Relaxed crystal structures

In14GaSn (P4/mmm), relaxed in r2SCAN:
{"group": "P4/mmm", "cell": {"a": 6.828, "c": 8.887}, "sites": [["In", "1a", 0, 0, 0], ["In", "1c", 0.5, 0.5, 0], ["In", "2e", 0, 0.5, 0.5], ["In", "2f", 0, 0.5, 0], ["In", "8r", 0.2458, 0.2458, 0.2546], ["Ga", "1b", 0, 0, 0.5], ["Sn", "1d", 0.5, 0.5, 0.5]]}

Ba8In2Ga (C2/m), relaxed in r2SCAN:
{"group": "C2/m", "cell": {"a": 21.217, "b": 6.051, "c": 8.301, "beta": 108.82}, "sites": [["Ba", "4i", 0.0975, 0, 0.4294], ["Ba", "4i", 0.1607, 0, 0.952], ["Ba", "4i", 0.2942, 0, 0.7035], ["Ba", "4i", 0.4735, 0, 0.2051], ["In", "4i", 0.3173, 0, 0.3014], ["Ga", "2a", 0, 0, 0]]}

Ba8In2Ga (P-1), relaxed in r2SCAN:
{"group": "P-1", "cell": {"a": 10.614, "b": 10.529, "c": 10.836, "alpha": 98.87, "beta": 99.46, "gamma": 120.39}, "sites": [["Ga", "1a", 0, 0, 0], ["Ga", "1h", 0.5, 0.5, 0.5], ["In", "2i", 0.6795, 0.3437, 0.0412], ["In", "2i", 0.181, 0.8512, 0.4967], ["Ba", "2i", 0.1118, 0.1067, 0.3401], ["Ba", "2i", 0.4503, 0.7786, 0.3399], ["Ba", "2i", 0.6736, 0.632, 0.9002], ["Ba", "2i", 0.3013, 1.0042, 0.8987], ["Ba", "2i", 0.9304, 0.2668, 0.9007], ["Ba", "2i", 0.5321, 0.2046, 0.3148], ["Ba", "2i", 0.7642, 0.6563, 0.3147], ["Ba", "2i", 0.0111, 0.4372, 0.3282]]}

Ba8In2Ga (P-1), relaxed in PBEsol:
{"group": "P-1", "cell": {"a": 10.338, "b": 10.269, "c": 10.536, "alpha": 99, "beta": 99.79, "gamma": 120.23}, "sites": [["Ga", "1a", 0, 0, 0], ["Ga", "1h", 0.5, 0.5, 0.5], ["In", "2i", 0.6807, 0.3432, 0.0376], ["In", "2i", 0.1788, 0.8494, 0.4986], ["Ba", "2i", 0.1154, 0.1083, 0.3435], ["Ba", "2i", 0.4539, 0.7818, 0.3436], ["Ba", "2i", 0.6733, 0.6311, 0.8963], ["Ba", "2i", 0.2981, 0.0035, 0.8946], ["Ba", "2i", 0.9284, 0.264, 0.8976], ["Ba", "2i", 0.5333, 0.2046, 0.3075], ["Ba", "2i", 0.7649, 0.6579, 0.3094], ["Ba", "2i", 0.0225, 0.4394, 0.3273]]}

Ba8In2Ga (C2/m), relaxed in PBEsol:
{"group": "C2/m", "cell": {"a": 20.596, "b": 5.907, "c": 8.068, "beta": 108.88}, "sites": [["Ba", "4i", 0.0976, 0, 0.4318], ["Ba", "4i", 0.1601, 0, 0.9516], ["Ba", "4i", 0.2964, 0, 0.7081], ["Ba", "4i", 0.4749, 0, 0.2064], ["In", "4i", 0.3171, 0, 0.3005], ["Ga", "2a", 0, 0, 0]]}

V12AuGa3 (Pmmm), relaxed in r2SCAN:
{"group": "Pmmm", "cell": {"a": 4.821, "b": 4.816, "c": 9.654}, "sites": [["V", "2i", 0.248, 0, 0], ["V", "2j", 0.2502, 0, 0.5], ["V", "2r", 0, 0.5, 0.1248], ["V", "2r", 0, 0.5, 0.3733], ["V", "4v", 0.5, 0.2496, 0.2528], ["Au", "1f", 0.5, 0.5, 0], ["Ga", "1h", 0.5, 0.5, 0.5], ["Ga", "2q", 0, 0, 0.2505]]}

V12AuGa3 (Pmmm), relaxed in PBEsol:
{"group": "Pmmm", "cell": {"a": 4.741, "b": 4.743, "c": 9.501}, "sites": [["V", "2i", 0.2476, 0, 0], ["V", "2j", 0.2508, 0, 0.5], ["V", "2r", 0, 0.5, 0.122], ["V", "2r", 0, 0.5, 0.3707], ["V", "4v", 0.5, 0.2505, 0.2538], ["Au", "1f", 0.5, 0.5, 0], ["Ga", "1h", 0.5, 0.5, 0.5], ["Ga", "2q", 0, 0, 0.2511]]}

CaCu9Ga4 (I4/mcm), relaxed in r2SCAN:
{"group": "I4/mcm", "cell": {"a": 8.159, "c": 11.863}, "sites": [["Ca", "4a", 0, 0, 0.25], ["Cu", "4d", 0, 0.5, 0], ["Cu", "16k", 0.0636, 0.2035, 0], ["Cu", "16l", 0.1162, 0.6162, 0.321], ["Ga", "16l", 0.1803, 0.6803, 0.1219]]}

Y5Sc4Ga4 (I4/m), relaxed in r2SCAN:
{"group": "I4/m", "cell": {"a": 11.898, "c": 4.518}, "sites": [["Y", "2a", 0, 0, 0], ["Y", "8h", 0.3041, 0.3793, 0], ["Sc", "8h", 0.1035, 0.5852, 0], ["Ga", "8h", 0.0716, 0.248, 0]]}

Y8Sc7Ga (P-6m2), relaxed in r2SCAN:
{"group": "P-6m2", "cell": {"a": 6.913, "c": 10.899}, "sites": [["Ga", "1a", 0, 0, 0], ["Sc", "3j", 0.5084, 0.4916, 0], ["Sc", "1b", 0, 0, 0.5], ["Sc", "3k", 0.4946, 0.5054, 0.5], ["Y", "6n", 0.1639, 0.8361, 0.2363], ["Y", "2i", "2/3", "1/3", 0.2691]]}

Y5Sc4GaGe3 (Cm), relaxed in r2SCAN:
{"group": "Cm", "cell": {"a": 17.202, "b": 4.238, "c": 12.147, "beta": 134.66}, "sites": [["Y", "2a", 0, 0, 0], ["Y", "2a", 0.0643, 0, 0.7377], ["Y", "2a", 0.324, 0, 0.398], ["Y", "2a", 0.3996, 0, 0.1439], ["Y", "2a", 0.6987, 0, 0.0675], ["Sc", "2a", 0.1072, 0, 0.3765], ["Sc", "2a", 0.2822, 0, 0.7599], ["Sc", "2a", 0.5917, 0, 0.5537], ["Sc", "2a", 0.7966, 0, 0.5856], ["Ga", "2a", 0.7623, 0, 0.8898], ["Ge", "2a", 0.4512, 0, 0.7631], ["Ge", "2a", 0.6376, 0, 0.2519], ["Ge", "2a", 0.9392, 0, 0.3763]]}
